Relaxed structures: Mo(110) on Hf-ended SrHfO3(101) (orthorhombic perovskite structure)

The metal film is strained to fit the substrate, and the learned potential PET-MAD placed it. DFT then relaxed the substrate's upper half and the film's two nearest planes, with the rest of the film rigid.

The substrate's slab alone (12 Hf, 36 O and 12 Sr atoms), relaxed in r2SCAN+rVV10:
60
Lattice="0 -8.1393 0 8.1563 0 0 0 0 30.2918" pbc="T T F"
O 6.045 -7.808 5.519
O 6.045 -4.402 5.519
O 2.281 -3.724 5.5
O 2.281 -0.348 5.5
Sr 0.369 -2.035 5.574
Sr 4.061 -2.036 5.59
Sr 4.154 -6.105 5.717
Sr 7.92 -6.105 5.688
O 1.788 -6.105 7.154
O 0.062 -3.698 7.348
O 0.062 -0.373 7.348
O 5.749 -2.035 7.35
Hf 2.1 -8.119 7.498
Hf 2.1 -4.091 7.498
Hf 6.171 -4.058 7.513
Hf 6.171 -0.013 7.513
O 4.136 -7.763 7.739
O 4.136 -4.447 7.739
O 6.572 -6.105 7.79
O 2.399 -2.035 7.832
Sr 0.141 -2.035 9.475
Sr 4.247 -2.035 9.549
O 1.866 -7.838 9.585
O 1.866 -4.372 9.585
O 6.409 -3.755 9.592
O 6.409 -0.316 9.592
Sr 4.013 -6.105 9.701
Sr 8.139 -6.105 9.743
O 5.948 -6.104 11.267
O 4.13 -3.784 11.392
O 1.767 -2.034 11.365
O 4.131 -0.284 11.391
Hf 2.083 -4.062 11.611
Hf 6.18 -4.064 11.605
Hf 2.083 -0.006 11.611
Hf 6.18 -0.004 11.605
O 0.053 -7.83 11.862
O 2.426 -6.104 11.901
O 0.053 -4.377 11.862
O 6.386 -2.034 12.009
O 5.926 -7.823 13.66
O 5.925 -4.379 13.66
O 2.293 -3.724 13.673
Sr 4.247 -2.034 13.676
O 2.293 -0.345 13.673
Sr 0.014 -6.103 13.838
Sr 0.102 -2.034 13.752
Sr 4.054 -6.103 13.876
O 2.031 -6.103 15.449
O 0.045 -4.026 15.395
O 6.149 -2.033 15.4
O 0.045 -0.04 15.395
Hf 6.145 -8.102 15.587
Hf 6.145 -4.102 15.587
Hf 2.103 -4.004 15.608
Hf 2.103 -0.063 15.608
O 4.123 -8.089 15.781
O 4.123 -4.116 15.782
O 6.286 -6.102 15.916
O 2.033 -2.033 16.039

The strained film alone (36 Mo atoms), relaxed in r2SCAN+rVV10:
36
Lattice="0 -8.1393 0 8.1563 0 0 0 0 30.2918" pbc="T T F"
Mo 1.834 -7.998 18.346
Mo 4.553 -7.998 18.346
Mo 7.272 -7.998 18.346
Mo 0.928 -5.285 18.346
Mo 3.647 -5.285 18.346
Mo 6.365 -5.285 18.346
Mo 0.022 -2.571 18.346
Mo 2.74 -2.571 18.346
Mo 5.459 -2.571 18.346
Mo 0.021 -6.641 20.406
Mo 2.74 -6.641 20.406
Mo 5.458 -6.641 20.406
Mo 1.833 -3.928 20.406
Mo 4.552 -3.928 20.406
Mo 7.271 -3.928 20.406
Mo 0.927 -1.215 20.406
Mo 3.646 -1.215 20.406
Mo 6.365 -1.215 20.406
Mo 1.835 -7.997 22.594
Mo 4.554 -7.997 22.594
Mo 7.272 -7.997 22.594
Mo 0.929 -5.284 22.594
Mo 3.647 -5.284 22.594
Mo 6.366 -5.284 22.594
Mo 0.022 -2.571 22.594
Mo 2.741 -2.571 22.594
Mo 5.46 -2.571 22.594
Mo 0.022 -6.641 24.817
Mo 2.741 -6.641 24.817
Mo 5.46 -6.641 24.817
Mo 1.835 -3.927 24.817
Mo 4.554 -3.927 24.817
Mo 7.272 -3.927 24.817
Mo 0.929 -1.214 24.817
Mo 3.647 -1.214 24.817
Mo 6.366 -1.214 24.817
